Relaxed crystal structures

La2Cu(SeO3)4 (P21/c), relaxed in r2SCAN+U+rVV10:
{"group": "P2_1/c", "cell": {"a": 10.46, "b": 7.116, "c": 8.429, "beta": 111.07}, "sites": [["La", "4e", 0.4184, 0.1684, 0.2654], ["Cu", "2a", 0, 0, 0], ["Se", "4e", 0.1278, 0.1701, 0.3715], ["Se", "4e", 0.3052, 0.6802, 0.3659], ["O", "4e", 0.0557, 0.1125, 0.829], ["O", "4e", 0.1453, 0.129, 0.1778], ["O", "4e", 0.2962, 0.2159, 0.4728], ["O", "4e", 0.3432, 0.6165, 0.5702], ["O", "4e", 0.3768, 0.5129, 0.2793], ["O", "4e", 0.4342, 0.6542, 0.905]]}

CuSe2O7 (C2/c), relaxed in r2SCAN+U+rVV10:
{"group": "C2/c", "cell": {"a": 6.852, "b": 8.908, "c": 10.155, "beta": 117.03}, "sites": [["Cu", "4a", 0, 0, 0], ["Se", "8f", 0.2463, 0.1436, 0.3199], ["O", "4e", 0, 0.2542, 0.25], ["O", "8f", 0.2035, 1.0056, 0.4101], ["O", "8f", 0.2576, 0.0803, 0.1726], ["O", "8f", 0.4347, 0.2596, 0.4172]]}

CuSe2O6 (Cc), relaxed in r2SCAN+U+rVV10:
{"group": "Cc", "cell": {"a": 6.574, "b": 9.032, "c": 10.058, "beta": 114.59}, "sites": [["Cu", "4a", 0, 1.0313, 0], ["Se", "4a", 0.2508, 0.1364, 0.3288], ["Se", "4a", 0.7397, 0.1411, 0.1959], ["O", "4a", 0.0131, 0.2468, 0.2837], ["O", "4a", 0.2137, -0.0135, 0.4089], ["O", "4a", 0.2677, 0.0929, 0.1749], ["O", "4a", 0.453, 0.2375, 0.4366], ["O", "4a", 0.8203, 0.011, 0.1112], ["O", "4a", 0.7471, 0.0574, 0.3436]]}

CuSeO4 (P-1), relaxed in r2SCAN+U+rVV10:
{"group": "P-1", "cell": {"a": 6.141, "b": 6.119, "c": 5.054, "alpha": 119.36, "beta": 79.1, "gamma": 90.43}, "sites": [["Cu", "2i", 0.2159, 0.8386, 0.2205], ["Se", "2i", 0.7469, 0.7478, -0.0008], ["O", "2i", 0.9065, 0.9345, 0.2359], ["O", "2i", 0.5159, 0.7465, 0.224], ["O", "2i", 0.6957, 0.8544, 0.773], ["O", "2i", 0.8773, 0.463, 0.7737]]}

CuSeO4 (P-1), relaxed in r2SCAN:
{"group": "P-1", "cell": {"a": 6.173, "b": 6.148, "c": 5.153, "alpha": 119.01, "beta": 79.34, "gamma": 90.33}, "sites": [["Cu", "2i", 0.2157, 0.8352, 0.2125], ["Se", "2i", 0.7467, 0.7495, 0.0019], ["O", "2i", 0.907, 0.9287, 0.2356], ["O", "2i", 0.5145, 0.7503, 0.2194], ["O", "2i", 0.7007, 0.8591, 0.7801], ["O", "2i", 0.8714, 0.4645, 0.7799]]}

Cu4(SeO3)(SeO4)3 (Pm), relaxed in r2SCAN+U+rVV10:
{"group": "Pm", "cell": {"a": 9.606, "b": 6.467, "c": 4.649, "beta": 97.23}, "sites": [["Cu", "2c", 0, 0.2615, 0], ["Cu", "2c", 0.4911, 0.2451, 0.5232], ["Se", "1a", 0.1553, 0, 0.5415], ["Se", "1b", 0.82, 0.5, 0.4772], ["Se", "1a", 0.6689, 0, 0.061], ["Se", "1b", 0.3232, 0.5, 0.9895], ["O", "1a", 0.0725, 0, 0.8472], ["O", "2c", 0.1032, 0.2145, 0.3729], ["O", "1a", 0.3222, 0, 0.6451], ["O", "1b", 0.8999, 0.5, 0.1693], ["O", "2c", 0.8712, 0.2848, 0.6491], ["O", "1b", 0.652, 0.5, 0.3871], ["O", "1a", 0.5708, 0, 0.3557], ["O", "2c", 0.6076, 0.2116, 0.8816], ["O", "1b", 0.3995, 0.5, 0.6824], ["O", "2c", 0.3658, 0.2848, 0.1624], ["O", "1b", 0.1516, 0.5, 0.8902]]}

Cu2(SeO2)(SeO4)2 (P1), relaxed in r2SCAN+U+rVV10:
{"group": "P1", "cell": {"a": 6.283, "b": 6.291, "c": 6.104, "alpha": 109.88, "beta": 112.47, "gamma": 90.46}, "sites": [["Cu", "1a", 0.0587, 0.0398, 0.154], ["Cu", "1a", 0.4647, 0.4585, 0.8805], ["Se", "1a", 0.5063, 0.0023, 0.014], ["Se", "1a", 0.0156, 0.4941, 0.0161], ["Se", "1a", 0.6742, 0.8303, 0.4977], ["O", "1a", 0.3787, 0.1236, 0.2039], ["O", "1a", 0.7758, 0.9975, 0.2136], ["O", "1a", 1.0207, 0.3564, 0.204], ["O", "1a", 0.1495, 0.7587, 0.2084], ["O", "1a", 0.5153, 0.1413, 0.8328], ["O", "1a", 0.3854, 0.7387, 0.8153], ["O", "1a", 0.1458, 0.3712, 0.8274], ["O", "1a", 0.7461, 0.4978, 0.827], ["O", "1a", 0.6382, 0.57, 0.2992], ["O", "1a", 0.9253, 0.8827, 0.737]]}

CuSeO4 (P-1), relaxed in r2SCAN+U+rVV10:
{"group": "P-1", "cell": {"a": 5.535, "b": 4.769, "c": 5.594, "alpha": 84.24, "beta": 90.23, "gamma": 106.87}, "sites": [["Cu", "2i", 0.1344, 0.9754, 0.2434], ["Se", "2i", 0.7214, 0.3492, 0.2009], ["O", "2i", 0.4465, 0.2412, 0.343], ["O", "2i", 0.9333, 0.2319, 0.3621], ["O", "2i", 0.8092, 0.7154, 0.1711], ["O", "2i", 0.6975, 0.2551, 0.9253]]}

CuSeO4 (P-1), relaxed in r2SCANh:
{"group": "P-1", "cell": {"a": 5.494, "b": 4.798, "c": 5.766, "alpha": 85.04, "beta": 90.06, "gamma": 106.56}, "sites": [["Cu", "2i", 0.1279, 0.9646, 0.2439], ["Se", "2i", 0.7202, 0.3421, 0.2025], ["O", "2i", 0.4414, 0.2306, 0.3324], ["O", "2i", 0.93, 0.2235, 0.3582], ["O", "2i", 0.8027, 0.7017, 0.1859], ["O", "2i", 0.7054, 0.2543, 0.9342]]}

CuSeO4 (P-1), relaxed in r2SCAN+U+rVV10:
{"group": "P-1", "cell": {"a": 5.498, "b": 4.773, "c": 6.213, "alpha": 77.76, "beta": 112.31, "gamma": 106.65}, "sites": [["Cu", "2i", 0.2397, 0.9614, 0.2426], ["Se", "2i", 0.8174, 0.3394, 0.1984], ["O", "2i", 0.6094, 0.2073, 0.3512], ["O", "2i", 0.1044, 0.2388, 0.3378], ["O", "2i", 0.8824, 0.7043, 0.1809], ["O", "2i", 0.66, 0.2575, 0.9283]]}

CuSeO4 (P-1), relaxed in r2SCAN+U+rVV10:
{"group": "P-1", "cell": {"a": 5.522, "b": 4.769, "c": 17.103, "alpha": 81.77, "beta": 98.14, "gamma": 106.79}, "sites": [["Cu", "2i", 0.1682, 0.973, 0.0807], ["Cu", "2i", 0.9713, 0.0219, 0.2501], ["Cu", "2i", 0.3109, 0.9623, 0.4124], ["Se", "2i", 0.7494, 0.348, 0.0666], ["Se", "2i", 0.3915, 0.6456, 0.2645], ["Se", "2i", 0.9026, 0.3356, 0.398], ["O", "2i", 0.4939, 0.2385, 0.1136], ["O", "2i", 0.9844, 0.23, 0.1198], ["O", "2i", 0.8324, 0.7141, 0.0569], ["O", "2i", 0.6872, 0.2558, 0.9754], ["O", "2i", 0.6467, 0.7549, 0.2173], ["O", "2i", 0.1561, 0.7642, 0.2115], ["O", "2i", 0.3072, 0.2797, 0.2738], ["O", "2i", 0.4557, 0.7373, 0.3556], ["O", "2i", 0.6521, 0.207, 0.4494], ["O", "2i", 0.149, 0.2372, 0.4462], ["O", "2i", 0.9719, 0.7014, 0.3908], ["O", "2i", 0.8233, 0.248, 0.3065]]}

CuSeO4 (Pnma), relaxed in r2SCAN+U+rVV10:
{"group": "Pnma", "cell": {"a": 8.838, "b": 6.686, "c": 4.911}, "sites": [["Cu", "4a", 0, 0, 0], ["Se", "4c", 0.1839, 0.25, 0.4555], ["O", "4c", 0.1308, 0.25, 0.7729], ["O", "4c", 0.3738, 0.25, 0.4167], ["O", "8d", 0.1283, 0.0417, 0.3087]]}
